Relaxed surfaces of Zr5SiBi3 (P63/mcm)

Miller indices refer to the conventional cell with roughly a = 8.7 Å, c = 5.9 Å. A slab's termination, or an adsorbate's site, needn't be the most stable one. Unless it was free, the lattice is the bulk crystal's, which may come from another functional.

A (10-10) slab (12 Bi, 4 Si and 20 Zr atoms), relaxed in r2SCAN:
36
Lattice="5.9287 0 0 0 8.8091 0 0 0 28.6567" pbc="T T F"
Bi 1.482 2.581 7.328
Bi 4.447 6.228 7.328
Zr 0 0 8.123
Zr 2.964 0 8.123
Zr 4.447 3.25 8.569
Zr 1.482 5.559 8.569
Zr 1.482 2.145 10.474
Si 0 4.405 10.473
Si 2.964 4.405 10.473
Zr 4.447 6.664 10.474
Bi 4.447 0.944 10.569
Bi 1.482 7.865 10.569
Zr 4.447 3.294 12.456
Zr 1.482 5.515 12.456
Zr 0 0 13.092
Zr 2.964 0 13.092
Bi 1.482 2.657 13.51
Bi 4.447 6.152 13.51
Bi 4.447 1.748 15.147
Bi 1.482 7.061 15.147
Zr 0 4.405 15.565
Zr 2.964 4.405 15.565
Zr 1.482 1.11 16.201
Zr 4.447 7.699 16.201
Bi 1.482 3.46 18.088
Bi 4.447 5.349 18.088
Si 0 0 18.183
Si 2.964 0 18.183
Zr 4.447 2.259 18.183
Zr 1.482 6.55 18.183
Zr 1.482 1.155 20.087
Zr 4.447 7.654 20.087
Zr 0 4.405 20.534
Zr 2.964 4.405 20.534
Bi 4.447 1.824 21.329
Bi 1.482 6.985 21.329

A (11-22) slab (30 Bi, 10 Si and 50 Zr atoms), relaxed in r2SCAN:
90
Lattice="10.6184 0 0 0 15.2578 0 0 0 26.264" pbc="T T F"
Bi 6.875 0 7.463
Bi 6.196 4.655 7.738
Bi 6.196 10.603 7.738
Si 3.524 0 7.824
Si 8.602 7.629 7.895
Zr 1.733 1.884 8.033
Bi 0.133 4.543 7.989
Bi 0.133 10.714 7.989
Zr 1.733 13.374 8.033
Zr 8.426 2.557 8.273
Zr 3.206 4.9 8.339
Zr 3.206 10.358 8.339
Zr 8.426 12.701 8.273
Zr 0.5 7.629 8.486
Zr 6.126 7.629 8.455
Bi 10.154 0 8.571
Zr 5.004 1.974 8.984
Zr 5.004 13.284 8.984
Bi 3.318 7.629 9.603
Zr 8.55 5.729 9.935
Zr 8.55 9.529 9.935
Zr 2.354 0 10.555
Zr 7.767 0 10.583
Zr 10.27 2.522 10.57
Bi 2.72 3.012 10.573
Bi 2.72 12.245 10.573
Zr 10.27 12.735 10.57
Zr 4.935 5.119 10.677
Zr 4.935 10.139 10.677
Si 5.06 0 10.811
Bi 7.208 3.048 10.911
Si 10.277 7.629 10.879
Bi 7.208 12.21 10.911
Zr 1.521 5.696 11.295
Zr 1.521 9.562 11.295
Bi 6.628 7.629 11.396
Bi 10.373 0 12.312
Zr 4.86 1.978 12.64
Zr 4.86 13.28 12.64
Bi 9.657 4.658 12.76
Bi 9.657 10.6 12.76
Zr 4.015 7.629 12.957
Si 6.621 0 13.132
Zr 1.311 2.567 13.132
Zr 6.621 5.067 13.132
Si 1.311 7.629 13.132
Zr 6.621 10.191 13.132
Zr 1.311 12.691 13.132
Zr 9.226 7.629 13.307
Bi 3.584 4.658 13.504
Bi 3.584 10.6 13.504
Zr 8.381 1.978 13.624
Zr 8.381 13.28 13.624
Bi 2.868 0 13.952
Bi 6.613 7.629 14.868
Zr 1.102 5.696 14.969
Zr 1.102 9.562 14.969
Bi 6.033 3.048 15.353
Si 2.965 7.629 15.385
Bi 6.033 12.21 15.353
Si 8.181 0 15.453
Zr 8.306 5.119 15.587
Zr 8.306 10.139 15.587
Zr 0.268 0 15.709
Zr 5.475 0 15.681
Zr 2.971 2.522 15.694
Bi 10.521 3.012 15.691
Bi 10.521 12.245 15.691
Zr 2.971 12.735 15.694
Zr 4.691 5.729 16.329
Zr 4.691 9.529 16.329
Bi 9.923 7.629 16.661
Zr 8.237 1.974 17.28
Zr 8.237 13.284 17.28
Bi 3.087 0 17.693
Zr 2.122 7.629 17.778
Zr 7.115 7.629 17.809
Zr 10.035 4.9 17.925
Zr 10.035 10.358 17.925
Zr 4.815 2.557 17.991
Zr 4.815 12.701 17.991
Zr 0.89 1.884 18.231
Zr 0.89 13.374 18.231
Bi 2.49 4.543 18.275
Bi 2.49 10.714 18.275
Si 9.717 0 18.44
Si 4.639 7.629 18.369
Bi 7.045 4.655 18.527
Bi 7.045 10.603 18.527
Bi 6.366 0 18.801

A (21-30) slab (24 Bi, 8 Si and 40 Zr atoms), relaxed in r2SCAN:
72
Lattice="5.9287 0 0 0 23.3067 0 0 0 28.2069" pbc="T T F"
Bi 4.447 19.444 7.396
Zr 4.447 16.393 7.927
Zr 1.482 18.657 8.425
Bi 4.447 13.341 8.454
Zr 0.017 21.616 9.05
Zr 2.947 21.616 9.05
Bi 1.482 0.995 9.171
Zr 1.482 14.354 9.153
Si 0.24 16.675 9.739
Si 2.725 16.675 9.739
Bi 4.447 8.926 10.083
Bi 4.447 4.314 10.3
Zr 4.447 18.72 10.473
Zr 4.447 1.204 10.631
Zr 2.974 11.683 10.677
Zr 5.919 11.683 10.677
Zr 4.447 15.011 11.116
Bi 1.482 19.91 11.072
Zr 1.482 3.42 11.206
Zr 2.984 6.606 11.73
Zr 5.91 6.606 11.73
Bi 4.447 21.664 11.673
Bi 1.482 9.258 11.822
Bi 1.482 13.972 12.033
Zr 1.482 22.805 11.995
Zr 1.482 17.047 12.075
Si 0.114 1.691 12.739
Si 2.851 1.691 12.739
Bi 4.447 17.3 13.111
Zr 4.447 9.54 13.17
Bi 4.447 12.616 13.185
Zr 4.447 3.755 13.438
Zr 2.966 19.954 13.729
Zr 5.927 19.954 13.729
Bi 1.482 4.941 13.804
Zr 1.482 11.573 13.983
Zr 4.447 0.08 14.224
Bi 4.447 6.712 14.403
Zr 0.002 15.006 14.478
Zr 2.963 15.006 14.478
Zr 1.482 7.898 14.769
Zr 1.482 2.113 15.037
Bi 1.482 22.344 15.022
Bi 1.482 17.66 15.096
Si 3.078 9.962 15.468
Si 5.815 9.962 15.468
Zr 4.447 17.913 16.132
Zr 4.447 12.155 16.212
Bi 4.447 20.989 16.174
Bi 4.447 2.395 16.385
Zr 0.019 5.048 16.477
Zr 2.945 5.048 16.477
Bi 1.482 13.296 16.534
Zr 4.447 8.233 17.001
Bi 4.447 15.05 17.135
Zr 1.482 19.949 17.091
Zr 0.009 23.277 17.53
Zr 2.955 23.277 17.53
Zr 1.482 10.449 17.576
Zr 1.482 16.24 17.734
Bi 1.482 7.34 17.907
Bi 1.482 2.728 18.124
Si 3.204 18.285 18.468
Si 5.689 18.285 18.468
Bi 4.447 10.658 19.036
Zr 4.447 20.606 19.054
Zr 2.982 13.344 19.157
Zr 5.911 13.344 19.157
Zr 4.447 16.303 19.782
Bi 1.482 21.619 19.753
Zr 1.482 18.568 20.28
Bi 1.482 15.516 20.81

A (31-40) slab (30 Bi, 10 Si and 50 Zr atoms), relaxed in r2SCAN with the first 42 atoms held:
90
Lattice="5.9287 0 0 0 31.7617 0 0 0 28.4789" pbc="T T F"
Bi 4.447 13.407 11.732
Si 0 2.443 12.124
Si 2.964 2.443 12.124
Zr 4.447 10.371 12.081
Zr 1.482 26.277 12.166
Bi 1.482 23.241 12.515
Zr 1.482 12.552 12.62
Zr 4.447 4.624 12.663
Zr 0 15.881 12.829
Zr 2.964 15.881 12.829
Bi 1.482 5.821 12.959
Bi 1.482 18.58 13.012
Bi 4.447 7.616 13.404
Bi 4.447 26.619 13.351
Zr 0 29.318 13.534
Zr 2.964 29.318 13.534
Zr 4.447 0.885 13.743
Zr 1.482 8.813 13.7
Bi 4.447 21.959 13.848
Si 0 10.994 14.239
Si 2.964 10.994 14.239
Zr 4.447 18.922 14.197
Zr 1.482 3.066 14.282
Bi 1.482 0.03 14.631
Zr 1.482 21.104 14.736
Zr 4.447 13.176 14.779
Zr 0 24.432 14.945
Zr 2.964 24.432 14.945
Bi 1.482 14.373 15.075
Bi 1.482 27.132 15.128
Bi 4.447 3.408 15.467
Bi 4.447 16.167 15.519
Zr 0 6.108 15.65
Zr 2.964 6.108 15.65
Zr 1.482 17.365 15.816
Zr 4.447 9.437 15.858
Bi 4.447 30.51 15.964
Zr 4.447 27.474 16.312
Zr 1.482 11.618 16.398
Si 0 19.546 16.355
Si 2.964 19.546 16.355
Bi 1.482 8.581 16.747
Bi 4.447 28.164 7.366
Zr 4.447 25.16 8.159
Zr 1.482 27.498 8.439
Bi 1.482 1.47 8.609
Zr 0.018 30.533 8.73
Zr 2.946 30.533 8.73
Bi 4.447 22.203 9.061
Bi 4.447 4.963 9.488
Zr 1.482 23.285 9.622
Si 0.224 25.649 9.931
Si 2.74 25.649 9.931
Zr 4.447 1.803 9.987
Zr 1.482 4.006 10.536
Zr 4.447 27.747 10.517
Bi 1.482 9.989 10.73
Zr 2.969 7.31 10.819
Zr 5.924 7.31 10.819
Bi 1.482 29.035 10.915
Bi 4.447 18.043 11.11
Bi 4.447 30.817 11.32
Zr 2.974 20.786 11.447
Zr 5.919 20.786 11.447
Zr 1.482 0.27 11.547
Zr 4.447 24.168 11.532
Zr 4.447 21.719 16.932
Zr 1.482 29.583 16.947
Zr 0.01 1.203 17.032
Zr 2.954 1.203 17.032
Bi 1.482 22.934 17.158
Bi 1.482 3.945 17.369
Bi 4.447 24.716 17.564
Bi 4.447 12 17.749
Zr 0.004 14.679 17.66
Zr 2.96 14.679 17.66
Zr 4.447 17.983 17.943
Zr 1.482 26.003 17.962
Zr 1.482 20.186 18.492
Si 3.189 28.102 18.548
Si 5.704 28.102 18.548
Zr 4.447 30.466 18.857
Bi 1.482 17.026 18.991
Bi 1.482 31.548 19.417
Zr 2.983 23.217 19.749
Zr 5.91 23.217 19.749
Bi 4.447 20.518 19.869
Zr 4.447 26.252 20.04
Zr 1.482 28.59 20.32
Bi 1.482 25.586 21.113

A (11-20) slab (18 Bi, 6 Si and 30 Zr atoms), relaxed in r2SCAN:
54
Lattice="5.9287 0 0 0 15.2578 0 0 0 28.3028" pbc="T T F"
Zr 4.447 0 7.885
Bi 4.447 3.066 7.871
Bi 4.447 12.192 7.871
Zr 1.482 2.181 8.745
Bi 4.447 7.629 8.701
Zr 1.482 13.077 8.745
Si 0.241 0 9.719
Si 2.724 0 9.719
Zr 2.974 5.045 9.791
Zr 5.919 5.045 9.791
Zr 2.974 10.213 9.791
Zr 5.919 10.213 9.791
Bi 1.482 7.629 10.441
Zr 4.447 1.885 10.793
Zr 4.447 13.373 10.793
Bi 1.482 3.023 11.531
Bi 1.482 12.235 11.531
Zr 4.447 7.629 11.878
Zr 1.482 0 12.08
Bi 4.447 4.605 12.434
Bi 4.447 10.653 12.434
Zr 1.482 5.717 12.995
Zr 1.482 9.541 12.995
Bi 4.447 0 13.145
Zr 0 2.512 14.151
Zr 2.964 2.512 14.151
Si 0 7.629 14.151
Si 2.964 7.629 14.151
Zr 0 12.746 14.151
Zr 2.964 12.746 14.151
Bi 1.482 0 15.158
Zr 4.447 5.717 15.308
Zr 4.447 9.541 15.308
Bi 1.482 4.605 15.869
Bi 1.482 10.653 15.869
Zr 4.447 0 16.223
Zr 1.482 7.629 16.425
Bi 4.447 3.023 16.771
Bi 4.447 12.235 16.771
Zr 1.482 1.885 17.51
Zr 1.482 13.373 17.51
Bi 4.447 7.629 17.862
Zr 0.009 5.045 18.512
Zr 2.955 5.045 18.512
Zr 0.009 10.213 18.512
Zr 2.955 10.213 18.512
Si 3.205 0 18.584
Si 5.688 0 18.584
Zr 4.447 2.181 19.558
Bi 1.482 7.629 19.602
Zr 4.447 13.077 19.558
Zr 1.482 0 20.418
Bi 1.482 3.066 20.432
Bi 1.482 12.192 20.432

A (10-11) slab (36 Bi, 12 Si and 60 Zr atoms), relaxed in r2SCAN:
108
Lattice="10.6184 0 0 3.3103 16.031 0 0 0 29.0913" pbc="T T F"
Si 4.915 2.537 7.31
Zr 2.445 2.148 7.948
Zr 7.406 2.075 7.961
Bi 5.771 15.228 8.005
Bi 9.64 7.337 8.099
Bi 10.313 15.172 8.173
Bi 10.209 2.856 8.531
Bi 3.541 7.399 8.544
Zr 6.67 7.64 8.469
Zr 13.39 15.784 8.497
Bi 6.569 10.651 8.909
Zr 4.853 4.613 8.974
Zr 1.279 5.39 9.128
Zr 11.948 12.758 9.061
Zr 8.071 13.345 9.133
Si 3.073 10.921 9.529
Zr 4.9 1.007 9.724
Zr 8.451 5.096 9.904
Zr 11.955 8.949 9.982
Zr 4.669 13.057 9.963
Si 6.656 3.079 10.149
Bi 9.883 11.114 10.224
Zr 1.261 0.657 10.623
Bi 2.854 3.234 10.656
Zr 8.247 8.552 10.682
Zr 8.506 1.375 11.044
Zr 4.738 9.372 11.006
Bi 5.996 6.529 11.131
Bi 12.978 14.591 11.138
Zr 9.921 14.159 11.306
Zr 2.953 6.192 11.459
Bi 10.546 6.703 11.534
Bi 6.873 14.766 11.454
Zr 7.414 11.743 11.999
Zr 12.61 11.746 12.096
Si 8.23 3.757 12.212
Zr 10.927 3.804 12.283
Si 4.723 11.781 12.281
Zr 5.525 3.794 12.409
Bi 6.025 0.814 12.817
Bi 2.39 8.85 12.866
Zr 9.945 9.37 12.923
Zr 2.978 1.325 13.017
Bi 10.544 1.025 13.389
Zr 8.162 6.153 13.434
Bi 6.899 8.998 13.378
Zr 4.528 14.271 13.373
Bi 10.005 12.297 13.704
Zr 4.613 6.919 13.808
Zr 11.547 14.976 13.753
Bi 2.988 4.317 13.963
Si 6.272 12.505 14.396
Zr 11.683 6.622 14.489
Zr 8.042 14.545 14.47
Zr 8.165 2.525 14.622
Zr 4.524 10.448 14.602
Si 9.936 4.565 14.696
Bi 13.22 12.753 15.128
Zr 4.66 2.094 15.339
Zr 11.595 10.151 15.283
Bi 6.202 4.773 15.387
Bi 2.354 0.014 15.703
Zr 1.062 2.799 15.718
Bi 9.309 8.072 15.713
Zr 8.046 10.916 15.657
Zr 13.23 15.745 16.074
Zr 6.263 7.7 16.169
Bi 3.199 8.22 16.225
Bi 6.873 0.225 16.275
Zr 10.683 13.276 16.682
Si 11.485 5.289 16.81
Zr 5.281 13.266 16.808
Si 7.978 13.313 16.879
Zr 3.597 5.324 16.995
Zr 8.794 5.327 17.092
Bi 9.335 2.304 17.637
Bi 5.662 10.367 17.557
Zr 2.636 10.877 17.632
Zr 6.287 2.911 17.786
Bi 3.23 2.479 17.954
Bi 10.212 10.541 17.961
Zr 7.702 15.695 18.047
Zr 11.47 7.698 18.086
Zr 7.96 8.518 18.409
Bi 13.354 13.835 18.435
Zr 1.018 0.382 18.468
Bi 6.325 5.956 18.867
Si 9.552 13.991 18.943
Zr 0.92 4.013 19.128
Zr 4.253 8.121 19.109
Zr 7.757 11.974 19.187
Zr 7.997 0.032 19.368
Si 2.516 6.149 19.562
Zr 8.137 3.725 19.958
Zr 4.259 4.312 20.03
Zr 4.31 11.68 19.963
Zr 11.355 12.457 20.117
Bi 9.639 6.419 20.182
Bi 2.048 9.671 20.547
Zr 2.818 1.286 20.594
Zr 9.538 9.429 20.623
Bi 5.998 14.214 20.56
Bi 5.895 1.898 20.919
Bi 6.567 9.733 20.992
Bi 10.437 1.842 21.086
Zr 3.144 14.922 21.144
Zr 8.802 14.995 21.131
Si 11.292 14.533 21.782

A (0001) slab (24 Bi, 8 Si and 40 Zr atoms), relaxed in r2SCAN:
72
Lattice="8.8091 0 0 0 15.2578 0 0 0 26.8575" pbc="T T F"
Zr 4.393 2.527 7.743
Zr 0.006 10.184 7.729
Si 4.361 7.62 7.825
Bi 1.633 2.995 8.61
Bi 6.267 4.562 8.643
Bi 0.853 7.544 8.635
Bi 6.104 10.792 8.618
Bi 1.793 12.353 8.581
Bi 5.363 15.162 8.6
Zr 3.14 9.568 9.147
Zr 3.374 5.555 9.159
Zr 6.632 7.759 9.174
Zr 2.268 0.062 9.268
Zr 7.654 1.861 9.282
Zr 7.766 13.329 9.277
Zr 0 5.067 10.309
Zr 4.406 12.739 10.326
Zr 4.414 2.499 10.496
Si 4.369 7.63 10.484
Zr 8.798 10.216 10.486
Si 0.031 15.255 10.608
Bi 7.078 3.059 11.949
Bi 2.62 4.597 11.906
Zr 5.514 5.671 11.95
Bi 7.904 7.599 11.895
Zr 5.538 9.578 11.946
Bi 2.683 10.695 11.903
Zr 6.555 0.023 12.005
Zr 1.152 1.953 12.014
Zr 2.135 7.645 11.957
Bi 7.018 12.241 11.95
Zr 1.121 13.284 12.014
Bi 3.523 15.219 11.963
Zr 4.402 2.539 13.446
Zr 0.003 5.09 13.412
Si 4.396 7.631 13.397
Zr 0.002 10.175 13.419
Zr 4.402 12.711 13.438
Si 0.008 15.256 13.461
Zr 3.253 5.676 14.843
Zr 3.284 9.603 14.844
Zr 7.7 1.958 14.908
Bi 6.136 4.57 14.909
Zr 6.659 7.606 14.852
Bi 0.881 7.668 14.895
Bi 6.195 10.645 14.907
Zr 7.675 13.309 14.911
Zr 2.27 15.242 14.901
Bi 5.31 0.03 14.963
Bi 1.784 3.032 14.952
Bi 1.722 12.192 14.954
Si 4.373 7.632 16.249
Si 0.035 -0.001 16.374
Zr 8.8 5.13 16.362
Zr 4.416 12.671 16.372
Zr 4.405 2.562 16.548
Zr 8.807 10.148 16.532
Zr 5.56 5.768 17.575
Zr 2.137 7.567 17.59
Zr 5.448 9.557 17.581
Zr 1.031 2.074 17.699
Zr 1.264 13.318 17.71
Zr 6.582 15.128 17.683
Bi 3.552 0.085 18.222
Bi 6.947 3.067 18.214
Bi 2.771 4.634 18.248
Bi 7.11 12.095 18.24
Bi 7.85 7.725 18.258
Bi 2.611 10.533 18.276
Si 0.043 0.009 19.033
Zr 0.012 5.102 19.115
Zr 4.398 12.703 19.128

A (21-32) slab (30 Bi, 10 Si and 50 Zr atoms), relaxed in r2SCAN with the first 30 atoms held:
90
Lattice="10.6184 0 0 3.9978 18.154 0 0 0 24.6456" pbc="T T F"
Zr 4.102 7.972 10.762
Zr 7.756 12.446 10.804
Bi 8.691 0.259 10.907
Zr 7.652 8.8 10.945
Bi 9.711 14.794 10.856
Zr 9.651 17.877 10.945
Zr 9.307 3.193 11.634
Zr 11.306 12.27 11.634
Bi 6.269 2.657 11.672
Bi 9.246 6.276 11.723
Zr 11.201 8.625 11.775
Zr 4.237 13.098 11.817
Bi 1.727 2.937 12.106
Si 2.343 6.663 12.323
Si 4.342 15.74 12.323
Zr 12.268 15.726 12.302
Zr 7.033 15.753 12.344
Bi 2.959 10.389 12.54
Zr 0.448 0.228 12.829
Zr 4.102 4.701 12.871
Bi 6.057 7.05 12.922
Zr 3.998 1.056 13.012
Zr 5.997 10.133 13.012
Bi 9.035 10.668 12.974
Zr 7.652 4.526 13.701
Bi 6.613 13.067 13.739
Zr 9.651 13.603 13.701
Zr 7.547 0.88 13.842
Bi 9.59 16.686 13.79
Zr 11.201 5.354 13.883
Bi 2.038 3.472 7.483
Bi 13.623 18.15 7.454
Zr 1.971 0.485 7.674
Bi 5.091 0.219 7.843
Zr 4.324 9.534 7.765
Si 7.633 13.224 7.832
Zr 3.974 5.766 7.941
Si 5.793 3.937 8.026
Bi 6.559 7.565 8.034
Zr 7.426 10.588 8.095
Zr 5.056 12.824 8.391
Bi 1.851 7.954 8.464
Bi 9.265 4.358 8.617
Zr 10.129 13.108 8.551
Zr 7.368 2.044 8.844
Zr 7.752 15.717 8.869
Zr 11.325 16.534 8.87
Zr 9.391 7.392 9.001
Bi 12.966 13.966 9.095
Bi 10.025 10.335 9.419
Zr 10.964 1.9 9.578
Zr 2.422 10.933 9.6
Zr 3.937 2.684 9.728
Zr 4.165 16.418 9.77
Zr 1.233 5.331 10.211
Bi 5.39 10.648 10.219
Zr 6.644 5.363 10.284
Si 5.936 14.428 10.257
Si 3.941 5.318 10.393
Bi 6.596 18.132 10.518
Bi 12.706 13.348 14.128
Si 11.363 8.008 14.252
Bi 9.914 2.678 14.427
Zr 3.452 7.995 14.435
Zr 8.66 7.963 14.362
Si 13.365 17.052 14.388
Zr 11.367 10.642 14.918
Zr 4.518 15.061 14.876
Zr 2.263 2.393 15.046
Zr 4.34 11.426 15.067
Bi 5.278 2.991 15.226
Zr 5.913 5.934 15.644
Bi 6.336 17.514 15.55
Zr 7.936 11.282 15.802
Zr 7.976 14.946 15.776
Zr 11.549 15.763 15.777
Bi 6.039 8.968 16.029
Zr 5.175 0.218 16.095
Bi 2.834 5.372 16.182
Zr 10.248 0.502 16.254
Zr 7.878 2.738 16.551
Bi 8.745 5.761 16.611
Si 9.51 9.389 16.619
Zr 11.329 7.56 16.705
Si 7.671 0.102 16.814
Bi 10.213 13.107 16.802
Zr 10.98 3.792 16.881
Zr 13.333 12.841 16.971
Bi 2.648 9.854 17.163
Bi 5.679 13.33 17.191

A (11-21) slab (18 Bi, 6 Si and 30 Zr atoms), relaxed in r2SCAN with the first 18 atoms held:
54
Lattice="10.6184 0 0 -0.3438 10.6128 0 0 0 24.7767" pbc="T T F"
Zr 9.312 6.821 11.036
Zr 6.516 9.528 11.036
Zr 10.275 3.301 11.054
Zr 6.725 4.149 11.071
Si 6.621 6.838 11.054
Zr 3.929 6.856 11.071
Zr 2.967 10.376 11.054
Zr 10.035 10.366 11.902
Bi 8.003 1.632 12.308
Bi 1.372 8.052 12.308
Bi 1.927 1.991 12.679
Zr 4.965 1.473 12.821
Zr 1.311 5.011 12.821
Si 8.276 8.548 12.821
Bi 4.349 4.493 12.963
Bi 8.892 4.851 13.334
Bi 4.561 9.044 13.334
Zr 6.516 6.731 13.741
Si 3.274 3.382 6.996
Zr 5.837 3.215 7.726
Zr 3.024 5.938 7.726
Zr 10.348 6.69 7.726
Zr 6.352 10.56 7.726
Zr 3.531 0.919 7.896
Zr 0.805 3.559 7.896
Bi 8.53 4.433 8.26
Bi 4.155 8.669 8.26
Zr 6.734 6.956 8.535
Bi 8.84 9.131 8.711
Bi 0.954 0.985 9.278
Zr 8.55 1.598 9.327
Si 4.97 5.134 9.264
Zr 1.32 8.597 9.327
Bi 5.572 1.425 9.96
Bi 1.244 5.615 9.96
Zr 3.189 3.294 10.073
Si 9.851 10.175 14.422
Zr 10.182 2.278 14.52
Zr 1.947 10.251 14.52
Zr 6.611 3.174 14.596
Zr 2.958 6.71 14.596
Zr 10.063 7.487 14.621
Zr 7.157 10.3 14.621
Zr 3.003 3.102 15.302
Bi 4.928 0.896 16
Bi 0.736 4.954 16
Zr 8.259 4.964 16.225
Zr 4.694 8.415 16.225
Bi 5.164 5.334 16.356
Si 1.389 1.434 16.477
Bi 7.729 7.983 16.626
Bi 8.354 2.018 16.948
Bi 1.747 8.415 16.948
Zr 9.9 10.226 16.908

A (10-12) slab (24 Bi, 8 Si and 40 Zr atoms), relaxed in r2SCAN:
72
Lattice="8.8091 0 0 0 16.3692 0 0 0 26.0524" pbc="T T F"
Bi 5.449 0.507 7.457
Zr 2.321 0.462 7.998
Zr 4.288 3.296 8.143
Zr 8.704 11.686 8.103
Bi 1.775 13.916 8.208
Bi 2.569 5.804 8.388
Zr 7.755 15.195 8.473
Zr 5.275 6.983 8.619
Si 8.793 1.212 8.69
Si 4.355 9.375 8.707
Bi 7.02 4.393 8.762
Bi 6.034 12.577 8.807
Zr 1.17 3.361 9.735
Zr 4.385 15.011 9.72
Zr 8.69 6.7 9.787
Zr 3.202 11.541 9.76
Bi 0.839 9.592 9.89
Zr 6.651 1.696 10.279
Zr 6.547 9.872 10.305
Bi 3.557 1.585 10.43
Zr 4.432 4.549 10.75
Zr 8.761 12.698 10.692
Zr 3.28 8.064 10.966
Zr 1.105 16.234 10.969
Bi 7.048 15.229 11.344
Bi 6.103 7.062 11.422
Si 0.024 2.19 11.832
Si 4.393 10.377 11.83
Bi 1.768 5.509 11.917
Bi 2.636 13.716 11.872
Zr 7.656 4.589 12.203
Zr 5.555 12.773 12.249
Zr 0.005 7.973 12.497
Zr 4.429 16.137 12.631
Bi 7.808 10.836 12.961
Zr 2.019 10.869 12.959
Zr 2.385 2.684 13.093
Bi 5.406 2.717 13.091
Zr 8.785 13.785 13.421
Zr 4.399 5.58 13.555
Zr 7.659 0.78 13.803
Zr 5.557 8.964 13.85
Bi 2.637 8.044 14.135
Si 0.011 3.176 14.223
Si 4.381 11.363 14.221
Bi 1.769 16.206 14.18
Bi 7.111 6.491 14.63
Bi 6.166 14.693 14.708
Zr 1.124 5.489 15.087
Zr 3.3 13.689 15.084
Zr 8.781 9.004 15.303
Zr 4.453 0.855 15.361
Bi 0.847 11.968 15.623
Zr 6.666 3.681 15.747
Zr 6.563 11.857 15.773
Bi 3.566 3.96 16.163
Zr 1.203 2.011 16.293
Zr 4.524 6.853 16.266
Zr 3.234 10.192 16.318
Zr 0.02 14.911 16.332
Bi 7.179 0.976 17.245
Si 0.05 4.178 17.345
Bi 6.194 9.16 17.29
Zr 7.939 6.57 17.433
Si 4.42 12.341 17.362
Zr 5.459 14.727 17.58
Bi 1.836 7.749 17.665
Bi 2.63 16.006 17.844
Zr 4.51 1.867 17.949
Zr 0.117 10.257 17.909
Zr 2.083 13.091 18.054
Bi 7.764 13.046 18.595
